Relaxed surfaces of Ti3TaC2N2 (R-3m)

Miller indices refer to the conventional cell with roughly a = 3.1 Å, c = 30.1 Å. A slab's termination, or an adsorbate's site, needn't be the most stable one. Unless it was free, the lattice is the bulk crystal's, which may come from another functional.

A (01-18) slab (8 C, 8 N, 4 Ta and 12 Ti atoms), relaxed in RPBE:
32
Lattice="3.0835 0 0 0 12.3162 0 0 0 21.5116" pbc="T T F"
C 0 3.029 7.375
C 0 6.221 7.413
Ta 1.542 4.644 7.546
N 0 9.277 7.539
N 0 12.225 7.508
Ti 1.542 1.492 7.587
Ti 1.542 7.716 7.655
Ti 1.542 10.745 7.702
C 1.542 1.478 9.618
C 1.542 4.661 9.611
N 1.542 7.712 9.639
Ta 0 3.061 9.688
Ti 0 6.184 9.712
Ti 0 9.211 9.745
N 1.542 10.735 9.66
Ti 0 12.293 9.733
Ta 1.542 1.535 11.824
Ti 1.542 4.62 11.779
Ti 1.542 7.701 11.767
Ti 1.542 10.728 11.799
C 0 3.118 11.894
N 0 6.177 11.852
N 0 9.2 11.873
C 0 12.251 11.9
Ti 0 6.168 13.809
Ti 0 3.105 13.924
Ti 0 9.196 13.857
N 1.542 4.687 14.003
N 1.542 7.636 13.973
Ta 0 12.268 13.966
C 1.542 1.567 14.136
C 1.542 10.691 14.099

A (01-18) slab with O added as an adsorbate (16 C, 16 N, 1 O, 8 Ta and 24 Ti atoms), relaxed in RPBE with the first 32 atoms held:
65
Lattice="6.167 0 0 0 12.3162 0 0 0 21.5116" pbc="T T F"
C 0 3.029 6.125
C 3.084 3.029 6.125
C 0 6.221 6.163
C 3.084 6.221 6.163
Ti 1.542 1.492 6.337
Ti 4.625 1.492 6.337
Ta 1.542 4.644 6.296
Ta 4.625 4.644 6.296
N 0 9.277 6.289
N 3.084 9.277 6.289
N 0 12.225 6.258
N 3.084 12.225 6.258
Ti 1.542 7.716 6.405
Ti 4.625 7.716 6.405
Ti 1.542 10.745 6.452
Ti 4.625 10.745 6.452
C 1.542 1.478 8.368
C 4.625 1.478 8.368
Ta 0 3.061 8.438
Ta 3.084 3.061 8.438
C 1.542 4.661 8.361
C 4.625 4.661 8.361
N 1.542 7.712 8.389
N 4.625 7.712 8.389
N 1.542 10.735 8.41
N 4.625 10.735 8.41
Ti 0 6.184 8.462
Ti 3.084 6.184 8.462
Ti 0 9.211 8.495
Ti 3.084 9.211 8.495
Ti 0 12.293 8.483
Ti 3.084 12.293 8.483
Ti 1.498 7.659 10.547
Ti 4.669 7.659 10.547
Ta 1.54 1.539 10.575
Ta 4.627 1.539 10.575
C 0 3.123 10.647
C 3.084 3.127 10.641
Ti 1.508 4.656 10.561
Ti 4.659 4.656 10.561
N 0 6.185 10.559
N 3.084 6.18 10.612
N 0 9.193 10.626
N 3.084 9.191 10.627
Ti 1.539 10.725 10.552
Ti 4.628 10.725 10.552
C 0 12.252 10.647
C 3.084 12.252 10.646
Ti 3.084 6.164 12.583
Ti 0 9.187 12.621
Ti 3.084 9.192 12.611
Ti 0 3.105 12.688
Ti 3.084 3.122 12.676
N 1.574 4.657 12.731
N 4.593 4.657 12.731
N 1.569 7.661 12.691
N 4.598 7.661 12.691
Ta 0 12.269 12.714
Ta 3.084 12.271 12.714
C 1.541 10.694 12.838
C 4.626 10.694 12.838
C 1.54 1.564 12.876
C 4.627 1.564 12.876
Ti 0 6.159 13.216
O 0 6.187 14.864

A (01-18) slab with O added as an adsorbate (16 C, 16 N, 1 O, 8 Ta and 24 Ti atoms), relaxed in RPBE with the first 32 atoms held:
65
Lattice="6.167 0 0 0 12.3162 0 0 0 21.5116" pbc="T T F"
C 0 3.029 6.125
C 3.084 3.029 6.125
C 0 6.221 6.163
C 3.084 6.221 6.163
Ti 1.542 1.492 6.337
Ti 4.625 1.492 6.337
Ta 1.542 4.644 6.296
Ta 4.625 4.644 6.296
N 0 9.277 6.289
N 3.084 9.277 6.289
N 0 12.225 6.258
N 3.084 12.225 6.258
Ti 1.542 7.716 6.405
Ti 4.625 7.716 6.405
Ti 1.542 10.745 6.452
Ti 4.625 10.745 6.452
C 1.542 1.478 8.368
C 4.625 1.478 8.368
Ta 0 3.061 8.438
Ta 3.084 3.061 8.438
C 1.542 4.661 8.361
C 4.625 4.661 8.361
N 1.542 7.712 8.389
N 4.625 7.712 8.389
N 1.542 10.735 8.41
N 4.625 10.735 8.41
Ti 0 6.184 8.462
Ti 3.084 6.184 8.462
Ti 0 9.211 8.495
Ti 3.084 9.211 8.495
Ti 0 12.293 8.483
Ti 3.084 12.293 8.483
Ti 1.54 4.616 10.531
Ti 4.627 4.616 10.531
Ti 1.538 7.707 10.518
Ti 4.629 7.707 10.518
Ta 1.517 1.502 10.599
Ta 4.65 1.502 10.599
C 0 3.112 10.645
C 3.084 3.111 10.64
N 0 6.177 10.6
N 3.084 6.179 10.598
N 0 9.214 10.627
N 3.084 9.202 10.624
Ti 1.504 10.773 10.577
Ti 4.663 10.773 10.577
C 0 12.253 10.629
C 3.084 12.25 10.653
Ti 0 6.172 12.558
Ti 3.084 6.168 12.556
Ti 0 9.212 12.624
Ti 3.084 9.213 12.612
Ti 0 3.107 12.689
Ti 3.084 3.092 12.679
N 1.541 4.689 12.739
N 4.626 4.689 12.739
N 1.542 7.642 12.707
N 4.626 7.642 12.707
Ta 3.084 12.273 12.733
C 1.554 10.688 12.843
C 4.613 10.688 12.843
C 1.557 1.585 12.882
C 4.61 1.585 12.882
Ta 0 12.285 13.332
O 0 12.257 15.089

A (01-18) slab (16 C, 16 N, 8 Ta and 24 Ti atoms), relaxed in RPBE with the first 32 atoms held:
64
Lattice="6.167 0 0 0 12.3162 0 0 0 21.5116" pbc="T T F"
C 0 3.029 6.125
C 3.084 3.029 6.125
C 0 6.221 6.163
C 3.084 6.221 6.163
Ti 1.542 1.492 6.337
Ti 4.625 1.492 6.337
Ta 1.542 4.644 6.296
Ta 4.625 4.644 6.296
N 0 9.277 6.289
N 3.084 9.277 6.289
N 0 12.225 6.258
N 3.084 12.225 6.258
Ti 1.542 7.716 6.405
Ti 4.625 7.716 6.405
Ti 1.542 10.745 6.452
Ti 4.625 10.745 6.452
C 1.542 1.478 8.368
C 4.625 1.478 8.368
Ta 0 3.061 8.438
Ta 3.084 3.061 8.438
C 1.542 4.661 8.361
C 4.625 4.661 8.361
N 1.542 7.712 8.389
N 4.625 7.712 8.389
N 1.542 10.735 8.41
N 4.625 10.735 8.41
Ti 0 6.184 8.462
Ti 3.084 6.184 8.462
Ti 0 9.211 8.495
Ti 3.084 9.211 8.495
Ti 0 12.293 8.483
Ti 3.084 12.293 8.483
Ti 1.541 4.622 10.53
Ti 4.626 4.622 10.53
Ti 1.539 7.696 10.517
Ti 4.628 7.696 10.517
Ti 1.54 10.728 10.548
Ti 4.627 10.728 10.548
Ta 1.541 1.534 10.572
Ta 4.626 1.534 10.572
C 0 3.117 10.642
C 3.084 3.117 10.643
N 0 6.174 10.601
N 3.084 6.175 10.599
N 0 9.2 10.619
N 3.084 9.198 10.62
C 0 12.251 10.647
C 3.084 12.251 10.647
Ti 0 6.16 12.56
Ti 3.084 6.168 12.558
Ti 0 9.195 12.605
Ti 3.084 9.196 12.605
Ti 0 3.099 12.673
Ti 3.084 3.101 12.674
N 1.543 7.633 12.722
N 4.624 7.633 12.722
Ta 0 12.265 12.713
Ta 3.084 12.265 12.713
N 1.541 4.685 12.755
N 4.626 4.685 12.755
C 1.542 10.686 12.847
C 4.625 10.686 12.847
C 1.542 1.564 12.886
C 4.625 1.564 12.886
